Relaxed structures from a DFT study of interstitial Mg at the threading edge (a-type) dislocation in GaN (P63mc)

They can include metastable forms and reference structures, such as a clean host or a free molecule. Learned potentials proposed many of the starting structures, and made any amorphous part.

The defect in the dipole's cell (Ga340MgN340, charge -1, net moment 1 μB), relaxed in r2SCAN:
681
Lattice="27.1054 0 -0.0001 1.511 27.6512 -0.0001 0 0 10.3674" pbc="T T T"
Ga 19.525 1.521 0.001
Ga 18.347 21.107 -0.001
Ga 17.404 23.913 0.014
Ga 24.664 23.949 0.001
Ga 19.353 26.423 0.006
Ga 22.736 26.458 0.004
Ga 15.924 26.665 0.003
Ga 26.173 26.684 0.001
Ga 21.165 23.567 0.063
Ga 21.005 20.75 0.178
N 5.211 7.792 1.949
N 6.779 7.8 1.949
N 17.979 9.809 1.942
N 21.077 9.779 1.941
N 14.908 9.939 1.944
N 24.168 9.859 1.941
N 11.878 10.127 1.942
N 27.21 10.051 1.94
N 3.036 10.37 1.921
N 8.943 10.406 1.922
N 5.989 10.641 1.898
N 19.525 12.56 1.929
N 22.572 12.585 1.929
N 16.499 12.69 1.936
N 25.581 12.774 1.935
N 13.503 12.893 1.94
N 1.437 13.059 1.933
N 10.53 13.118 1.935
N 4.439 13.283 1.927
N 7.526 13.301 1.927
N 21.037 15.293 1.901
N 18.037 15.416 1.923
N 24.024 15.477 1.924
N 15.065 15.656 1.935
N 26.981 15.774 1.934
N 12.076 15.861 1.938
N 2.891 15.979 1.935
N 9.052 16.017 1.937
N 5.97 16.057 1.937
N 19.574 18.074 1.9
N 22.479 18.125 1.9
N 16.651 18.4 1.926
N 25.384 18.492 1.925
N 13.652 18.604 1.937
N 1.305 18.689 1.938
N 10.603 18.747 1.941
N 4.393 18.795 1.942
N 7.506 18.813 1.943
N 18.447 21.072 1.927
N 23.558 21.177 1.947
N 15.398 21.296 1.949
N 12.261 21.448 1.948
N 2.719 21.49 1.95
N 9.094 21.539 1.949
N 5.908 21.555 1.95
N 17.364 23.911 1.941
N 19.527 1.511 1.967
N 16.2 1.568 1.965
N 22.873 1.577 1.964
N 26.265 1.737 1.962
N 12.812 1.751 1.963
N 2.569 1.922 1.964
N 9.418 1.931 1.964
N 5.997 2.097 1.971
N 17.888 4.266 1.959
N 21.166 4.256 1.959
N 24.476 4.337 1.959
N 14.595 4.358 1.96
N 0.735 4.501 1.961
N 11.244 4.532 1.962
N 4.171 4.712 1.97
N 7.819 4.726 1.97
N 19.526 7.003 1.951
N 22.732 7.028 1.951
N 16.329 7.063 1.952
N 25.954 7.146 1.952
N 13.126 7.199 1.953
N 2.093 7.361 1.95
N 9.894 7.404 1.951
N 26.653 21.35 1.952
N 21.225 23.665 2
N 24.654 23.916 1.966
N 14.069 24.072 1.956
N 28.01 24.098 1.957
N 4.221 24.237 1.956
N 10.778 24.221 1.955
N 7.504 24.279 1.956
N 19.359 26.413 1.977
N 22.76 26.471 1.973
N 15.909 26.655 1.964
N 26.178 26.652 1.964
N 2.466 26.83 1.961
N 12.534 26.826 1.96
N 5.839 26.982 1.963
N 9.173 26.98 1.962
Ga 19.792 19.9 2.463
Ga 22.203 19.947 2.454
Mg 19.158 22.928 2.527
Ga 17.856 0.628 2.589
Ga 21.209 0.663 2.593
Ga 14.467 0.824 2.593
Ga 24.601 0.831 2.593
Ga 0.9 1.012 2.592
Ga 11.081 1.007 2.591
Ga 4.314 1.181 2.589
Ga 7.68 1.18 2.588
Ga 16.227 3.415 2.59
Ga 19.523 3.358 2.591
Ga 22.835 3.418 2.591
Ga 12.884 3.584 2.591
Ga 26.19 3.571 2.591
Ga 2.486 3.758 2.595
Ga 9.501 3.769 2.595
Ga 5.998 3.972 2.595
Ga 17.913 6.108 2.59
Ga 21.135 6.097 2.59
Ga 14.693 6.201 2.589
Ga 24.373 6.175 2.589
Ga 0.528 6.335 2.589
Ga 11.453 6.369 2.589
Ga 3.818 6.531 2.591
Ga 8.177 6.548 2.591
Ga 19.521 8.842 2.59
Ga 16.406 8.904 2.591
Ga 22.648 8.866 2.59
Ga 13.327 9.041 2.593
Ga 25.754 8.98 2.592
Ga 1.699 9.184 2.595
Ga 10.292 9.234 2.594
Ga 4.611 9.547 2.588
Ga 7.378 9.561 2.587
Ga 17.98 11.643 2.588
Ga 21.056 11.61 2.586
Ga 24.128 11.691 2.588
Ga 14.943 11.783 2.59
Ga 27.15 11.893 2.589
Ga 11.943 11.979 2.589
Ga 3.007 12.189 2.589
Ga 8.971 12.226 2.59
Ga 5.987 12.396 2.59
Ga 19.51 14.379 2.578
Ga 22.573 14.403 2.579
Ga 16.49 14.526 2.584
Ga 25.583 14.607 2.585
Ga 13.511 14.743 2.586
Ga 1.441 14.89 2.587
Ga 10.522 14.951 2.589
Ga 4.448 15.086 2.591
Ga 7.505 15.105 2.592
Ga 21.037 17.08 2.569
Ga 18.032 17.24 2.574
Ga 24.024 17.299 2.576
Ga 15.097 17.506 2.581
Ga 26.954 17.612 2.583
Ga 12.092 17.701 2.587
Ga 2.875 17.802 2.59
Ga 9.042 17.841 2.59
Ga 5.955 17.878 2.591
Ga 16.884 20.237 2.591
Ga 25.159 20.311 2.6
Ga 13.795 20.442 2.587
Ga 1.169 20.514 2.591
Ga 4.331 20.622 2.589
Ga 7.5 20.643 2.589
Ga 10.66 20.578 2.588
Ga 22.99 22.965 2.587
Ga 15.712 23.127 2.572
Ga 26.379 23.168 2.585
Ga 2.596 23.318 2.587
Ga 12.397 23.28 2.584
Ga 5.874 23.388 2.587
Ga 9.132 23.374 2.586
Ga 21.086 25.516 2.597
Ga 17.563 25.689 2.587
Ga 24.511 25.739 2.593
Ga 14.187 25.897 2.585
Ga 27.914 25.924 2.591
Ga 4.182 26.074 2.588
Ga 7.507 26.12 2.587
Ga 10.827 26.059 2.587
N 20.23 19.878 4.436
N 21.823 19.897 4.43
N 17.917 6.114 4.544
N 21.13 6.105 4.544
N 14.716 6.204 4.543
N 24.348 6.18 4.542
N 0.447 6.326 4.539
N 11.537 6.357 4.539
N 3.56 6.491 4.519
N 8.439 6.507 4.52
N 19.519 8.836 4.535
N 16.408 8.895 4.535
N 22.642 8.86 4.534
N 13.344 9.028 4.535
N 25.738 8.969 4.533
N 1.66 9.165 4.529
N 10.333 9.211 4.53
N 4.538 9.532 4.5
N 7.453 9.546 4.5
N 17.971 11.627 4.527
N 21.056 11.596 4.526
N 24.136 11.676 4.527
N 14.938 11.768 4.531
N 27.155 11.879 4.529
N 11.939 11.96 4.532
N 3.003 12.184 4.52
N 8.976 12.22 4.521
N 5.988 12.36 4.509
N 19.502 14.354 4.512
N 22.584 14.379 4.512
N 16.488 14.517 4.523
N 25.589 14.598 4.523
N 13.506 14.726 4.531
N 1.448 14.879 4.526
N 10.515 14.939 4.529
N 4.455 15.069 4.525
N 7.497 15.088 4.525
N 21.038 17.029 4.485
N 18.073 17.245 4.503
N 23.995 17.299 4.504
N 15.123 17.496 4.527
N 26.937 17.601 4.526
N 12.099 17.688 4.533
N 2.869 17.793 4.532
N 9.039 17.831 4.534
N 5.951 17.87 4.533
N 17.078 20.233 4.547
N 24.985 20.297 4.546
N 13.857 20.433 4.541
N 28.217 20.511 4.543
N 4.312 20.623 4.542
N 7.498 20.643 4.541
N 10.677 20.575 4.542
N 15.748 23.125 4.549
N 26.345 23.173 4.55
N 2.583 23.33 4.548
N 12.411 23.288 4.547
N 5.87 23.399 4.547
N 9.134 23.383 4.547
N 17.852 0.675 4.559
N 21.207 0.686 4.563
N 14.47 0.847 4.557
N 24.598 0.856 4.556
N 0.897 1.038 4.556
N 11.082 1.031 4.555
N 4.317 1.213 4.559
N 7.675 1.21 4.559
N 16.224 3.438 4.552
N 19.525 3.38 4.553
N 22.833 3.437 4.553
N 12.892 3.598 4.552
N 26.181 3.589 4.552
N 2.473 3.772 4.558
N 9.514 3.78 4.559
N 5.997 4.032 4.571
N 19.204 22.947 4.635
N 22.913 22.96 4.567
N 21.048 25.565 4.58
N 17.593 25.736 4.56
N 24.495 25.758 4.56
N 14.192 25.92 4.551
N 27.906 25.947 4.554
N 4.183 26.097 4.553
N 7.506 26.138 4.552
N 10.824 26.08 4.552
Ga 4.885 7.71 5.084
Ga 7.111 7.722 5.085
Ga 19.525 1.53 5.182
Ga 16.197 1.59 5.182
Ga 22.864 1.593 5.184
Ga 12.823 1.761 5.182
Ga 26.255 1.757 5.182
Ga 2.561 1.941 5.181
Ga 9.429 1.946 5.181
Ga 5.998 2.126 5.178
Ga 17.888 4.276 5.18
Ga 21.163 4.268 5.18
Ga 14.601 4.37 5.178
Ga 24.465 4.35 5.179
Ga 0.712 4.511 5.176
Ga 11.268 4.537 5.176
Ga 4.124 4.736 5.182
Ga 7.87 4.75 5.183
Ga 19.524 7.005 5.179
Ga 22.718 7.032 5.179
Ga 16.34 7.063 5.179
Ga 25.908 7.146 5.177
Ga 13.173 7.196 5.176
Ga 1.945 7.352 5.178
Ga 10.046 7.391 5.178
Ga 17.976 9.803 5.18
Ga 21.073 9.774 5.18
Ga 14.914 9.932 5.18
Ga 24.162 9.853 5.181
Ga 27.192 10.044 5.181
Ga 11.897 10.116 5.181
Ga 3.012 10.369 5.177
Ga 8.97 10.404 5.177
Ga 5.991 10.566 5.166
Ga 19.518 12.55 5.178
Ga 22.576 12.574 5.178
Ga 16.495 12.686 5.178
Ga 25.585 12.767 5.178
Ga 13.499 12.881 5.179
Ga 1.444 13.051 5.179
Ga 10.526 13.109 5.18
Ga 4.452 13.256 5.18
Ga 7.514 13.274 5.18
Ga 21.035 15.273 5.178
Ga 18.047 15.424 5.171
Ga 24.017 15.476 5.172
Ga 15.068 15.651 5.177
Ga 12.073 15.848 5.181
Ga 26.985 15.763 5.178
Ga 2.899 15.964 5.182
Ga 5.969 16.044 5.182
Ga 9.043 16.001 5.183
Ga 19.636 18.114 5.158
Ga 22.416 18.138 5.159
Ga 16.708 18.407 5.178
Ga 25.345 18.473 5.183
Ga 13.681 18.592 5.18
Ga 1.285 18.676 5.183
Ga 10.612 18.736 5.182
Ga 4.385 18.788 5.183
Ga 7.505 18.807 5.183
Ga 18.812 21.139 5.173
Ga 23.251 21.145 5.171
Ga 15.531 21.288 5.166
Ga 26.544 21.339 5.174
Ga 12.31 21.444 5.177
Ga 2.681 21.49 5.179
Ga 9.107 21.54 5.18
Ga 5.9 21.557 5.181
Ga 21.004 23.668 5.21
Ga 17.527 23.877 5.179
Ga 24.581 23.913 5.183
Ga 14.125 24.073 5.174
Ga 27.979 24.107 5.181
Ga 4.213 24.249 5.18
Ga 10.796 24.229 5.178
Ga 7.507 24.289 5.18
Ga 19.35 26.461 5.184
Ga 22.728 26.473 5.191
Ga 15.936 26.649 5.181
Ga 26.158 26.667 5.185
Ga 12.549 26.838 5.18
Ga 2.457 26.851 5.182
Ga 5.842 27.001 5.18
Ga 9.175 26.996 5.179
N 19.526 1.509 7.149
N 12.816 1.743 7.146
N 26.262 1.733 7.146
N 2.568 1.92 7.148
N 9.42 1.929 7.148
N 17.888 4.264 7.143
N 21.166 4.254 7.143
N 24.474 4.333 7.143
N 14.595 4.357 7.144
N 0.734 4.5 7.145
N 11.246 4.53 7.146
N 19.526 7.003 7.135
N 22.732 7.028 7.135
N 16.329 7.063 7.136
N 25.953 7.144 7.136
N 13.127 7.199 7.137
N 2.093 7.36 7.134
N 9.895 7.403 7.134
N 5.212 7.791 7.132
N 6.78 7.8 7.133
N 17.979 9.811 7.126
N 21.077 9.78 7.125
N 14.908 9.94 7.127
N 24.167 9.86 7.125
N 11.879 10.128 7.126
N 27.209 10.051 7.123
N 3.036 10.369 7.105
N 8.943 10.406 7.106
N 5.989 10.641 7.082
N 19.525 12.564 7.114
N 22.571 12.589 7.114
N 16.5 12.693 7.118
N 25.581 12.774 7.116
N 13.505 12.896 7.123
N 1.437 13.058 7.117
N 10.531 13.119 7.119
N 4.439 13.283 7.11
N 7.526 13.301 7.111
N 21.035 15.307 7.1
N 18.039 15.424 7.102
N 24.024 15.477 7.103
N 15.069 15.664 7.119
N 26.981 15.774 7.117
N 12.077 15.862 7.121
N 2.891 15.98 7.119
N 9.053 16.018 7.121
N 5.97 16.057 7.12
N 19.564 18.121 7.067
N 22.488 18.151 7.068
N 16.662 18.414 7.111
N 25.386 18.488 7.115
N 13.658 18.606 7.12
N 1.304 18.688 7.121
N 10.606 18.747 7.124
N 4.393 18.795 7.125
N 7.507 18.814 7.126
N 18.545 21.111 7.097
N 23.494 21.15 7.089
N 15.425 21.298 7.106
N 26.637 21.35 7.113
N 12.273 21.448 7.125
N 2.714 21.489 7.127
N 9.098 21.539 7.13
N 5.908 21.555 7.13
N 17.451 23.875 7.149
N 24.622 23.9 7.142
N 14.091 24.069 7.133
N 28 24.094 7.138
N 4.219 24.235 7.139
N 10.785 24.219 7.137
N 7.506 24.278 7.139
N 15.923 26.633 7.145
N 26.169 26.643 7.147
N 2.463 26.828 7.144
N 12.539 26.821 7.143
N 5.839 26.98 7.146
N 9.175 26.978 7.145
N 16.2 1.567 7.15
N 22.865 1.566 7.15
N 5.997 2.096 7.154
N 4.171 4.711 7.153
N 7.82 4.725 7.154
N 21.063 23.595 7.198
N 19.355 26.423 7.161
N 22.733 26.438 7.163
Ga 21.033 17.119 7.734
Ga 16.906 20.249 7.741
Ga 25.142 20.315 7.744
Ga 17.858 0.631 7.779
Ga 21.199 0.645 7.777
Ga 14.471 0.814 7.774
Ga 24.597 0.825 7.775
Ga 0.898 1.01 7.775
Ga 11.083 1.004 7.774
Ga 4.314 1.18 7.772
Ga 7.681 1.179 7.771
Ga 16.226 3.414 7.775
Ga 19.524 3.356 7.775
Ga 22.832 3.412 7.775
Ga 12.886 3.579 7.774
Ga 26.188 3.568 7.774
Ga 2.486 3.757 7.778
Ga 9.502 3.768 7.778
Ga 5.998 3.971 7.778
Ga 17.914 6.107 7.774
Ga 21.135 6.096 7.774
Ga 14.693 6.201 7.773
Ga 24.372 6.173 7.773
Ga 0.527 6.334 7.772
Ga 11.454 6.368 7.772
Ga 3.818 6.531 7.774
Ga 8.178 6.548 7.774
Ga 19.521 8.842 7.774
Ga 16.406 8.905 7.775
Ga 22.647 8.866 7.774
Ga 13.327 9.042 7.776
Ga 25.753 8.98 7.776
Ga 1.698 9.184 7.778
Ga 10.292 9.233 7.778
Ga 4.611 9.546 7.771
Ga 7.378 9.561 7.771
Ga 17.98 11.645 7.771
Ga 21.056 11.612 7.77
Ga 24.127 11.694 7.771
Ga 14.945 11.785 7.772
Ga 27.149 11.893 7.771
Ga 11.944 11.98 7.773
Ga 3.007 12.189 7.773
Ga 8.972 12.226 7.773
Ga 5.988 12.396 7.773
Ga 19.508 14.386 7.764
Ga 22.573 14.41 7.765
Ga 16.493 14.53 7.765
Ga 25.582 14.608 7.766
Ga 13.514 14.746 7.769
Ga 1.442 14.889 7.771
Ga 10.523 14.952 7.772
Ga 4.449 15.087 7.775
Ga 7.505 15.106 7.775
Ga 18.046 17.251 7.754
Ga 24.015 17.302 7.756
Ga 15.103 17.513 7.768
Ga 26.955 17.611 7.771
Ga 12.095 17.702 7.771
Ga 2.875 17.803 7.773
Ga 9.044 17.842 7.773
Ga 5.956 17.878 7.774
Ga 19.876 19.933 7.765
Ga 22.161 19.965 7.761
Ga 13.807 20.444 7.758
Ga 1.162 20.516 7.761
Ga 4.329 20.623 7.768
Ga 7.502 20.644 7.769
Ga 10.665 20.58 7.766
Ga 19.068 22.873 7.804
Ga 22.975 22.918 7.77
Ga 15.707 23.113 7.76
Ga 26.371 23.161 7.763
Ga 2.593 23.316 7.767
Ga 12.404 23.279 7.764
Ga 5.874 23.387 7.769
Ga 9.134 23.373 7.768
Ga 21.044 25.483 7.791
Ga 17.581 25.698 7.776
Ga 24.501 25.725 7.773
Ga 14.19 25.895 7.77
Ga 27.91 25.922 7.771
Ga 4.182 26.073 7.77
Ga 7.508 26.119 7.77
Ga 10.829 26.057 7.769
N 17.858 0.652 9.748
N 21.204 0.672 9.744
N 14.465 0.854 9.737
N 24.603 0.866 9.737
N 0.9 1.046 9.738
N 11.079 1.037 9.738
N 4.319 1.217 9.742
N 7.673 1.214 9.742
N 16.227 3.432 9.737
N 19.524 3.373 9.737
N 22.831 3.434 9.736
N 12.892 3.601 9.735
N 26.182 3.593 9.734
N 2.474 3.775 9.742
N 9.513 3.783 9.742
N 17.918 6.112 9.728
N 21.129 6.103 9.727
N 14.718 6.202 9.726
N 24.347 6.179 9.726
N 0.447 6.327 9.722
N 11.536 6.357 9.723
N 3.561 6.491 9.702
N 8.439 6.507 9.703
N 19.519 8.836 9.719
N 16.409 8.894 9.719
N 22.641 8.86 9.718
N 13.342 9.024 9.718
N 25.737 8.968 9.716
N 1.661 9.163 9.712
N 10.332 9.21 9.714
N 4.539 9.53 9.683
N 7.453 9.545 9.683
N 17.972 11.627 9.711
N 21.056 11.597 9.71
N 24.135 11.676 9.71
N 14.932 11.759 9.714
N 27.16 11.87 9.712
N 11.936 11.955 9.716
N 3.006 12.18 9.703
N 8.975 12.217 9.705
N 5.989 12.357 9.693
N 19.501 14.362 9.698
N 22.584 14.387 9.697
N 16.469 14.495 9.704
N 25.608 14.577 9.704
N 13.493 14.715 9.713
N 1.459 14.87 9.709
N 10.509 14.934 9.712
N 4.459 15.065 9.708
N 7.497 15.084 9.709
N 21.036 17.084 9.663
N 18.004 17.196 9.684
N 24.058 17.254 9.685
N 15.075 17.475 9.709
N 26.979 17.585 9.711
N 12.075 17.68 9.715
N 2.889 17.786 9.714
N 9.031 17.826 9.716
N 5.956 17.866 9.716
N 19.58 19.839 9.701
N 22.47 19.879 9.705
N 16.77 20.218 9.684
N 25.27 20.301 9.693
N 13.749 20.428 9.713
N 1.21 20.509 9.716
N 4.342 20.622 9.721
N 7.497 20.641 9.722
N 10.641 20.573 9.72
N 23.094 22.944 9.726
N 15.66 23.127 9.723
N 26.408 23.186 9.732
N 2.606 23.337 9.731
N 12.382 23.294 9.728
N 5.875 23.402 9.73
N 9.126 23.386 9.729
N 17.572 25.753 9.736
N 24.519 25.778 9.74
N 14.179 25.932 9.735
N 27.92 25.962 9.735
N 4.188 26.104 9.736
N 7.506 26.143 9.735
N 10.818 26.087 9.735
N 5.997 4.034 9.754
N 18.974 22.891 9.754
N 21.059 25.487 9.766
Ga 4.885 7.709 10.269
Ga 7.111 7.722 10.269
Ga 5.991 10.564 10.349
Ga 21.035 15.301 10.343
Ga 19.551 18.069 10.346
Ga 22.495 18.102 10.344
Ga 25.395 18.469 10.35
Ga 16.2 1.581 10.365
Ga 22.863 1.59 10.366
Ga 12.82 1.766 10.365
Ga 26.258 1.763 10.366
Ga 2.563 1.946 10.365
Ga 9.426 1.95 10.364
Ga 5.998 2.129 10.362
Ga 17.889 4.273 10.364
Ga 21.162 4.266 10.364
Ga 24.464 4.349 10.362
Ga 14.603 4.367 10.362
Ga 0.713 4.513 10.36
Ga 11.268 4.538 10.359
Ga 4.125 4.738 10.366
Ga 7.869 4.751 10.366
Ga 19.525 7.005 10.363
Ga 22.717 7.031 10.362
Ga 16.341 7.062 10.362
Ga 25.907 7.145 10.36
Ga 13.173 7.193 10.36
Ga 1.946 7.351 10.361
Ga 10.045 7.391 10.361
Ga 17.977 9.802 10.364
Ga 21.073 9.775 10.363
Ga 14.912 9.926 10.364
Ga 24.16 9.852 10.364
Ga 27.194 10.039 10.365
Ga 11.896 10.113 10.364
Ga 3.013 10.367 10.36
Ga 8.969 10.402 10.361
Ga 19.52 12.554 10.36
Ga 22.574 12.579 10.361
Ga 16.488 12.674 10.362
Ga 25.592 12.755 10.362
Ga 13.495 12.874 10.362
Ga 1.447 13.046 10.362
Ga 10.524 13.106 10.364
Ga 4.453 13.253 10.363
Ga 7.514 13.272 10.364
Ga 18.021 15.399 10.357
Ga 24.042 15.453 10.358
Ga 15.054 15.638 10.358
Ga 12.065 15.843 10.363
Ga 26.997 15.753 10.36
Ga 2.905 15.96 10.365
Ga 5.971 16.042 10.365
Ga 9.041 15.999 10.366
Ga 16.648 18.391 10.351
Ga 13.647 18.589 10.361
Ga 1.314 18.675 10.364
Ga 10.598 18.736 10.365
Ga 4.396 18.787 10.366
Ga 7.504 18.806 10.366
Ga 23.677 21.166 10.354
Ga 15.36 21.302 10.365
Ga 26.701 21.36 10.366
Ga 2.735 21.497 10.365
Ga 9.091 21.543 10.365
Ga 12.25 21.452 10.363
Ga 5.912 21.56 10.365
Ga 14.079 24.092 10.365
Ga 28.015 24.128 10.365
Ga 10.78 24.237 10.363
Ga 4.225 24.258 10.364
Ga 7.506 24.294 10.364
Ga 12.54 26.847 10.365
Ga 2.465 26.86 10.366
Ga 5.844 27.006 10.364
Ga 9.172 27.002 10.363
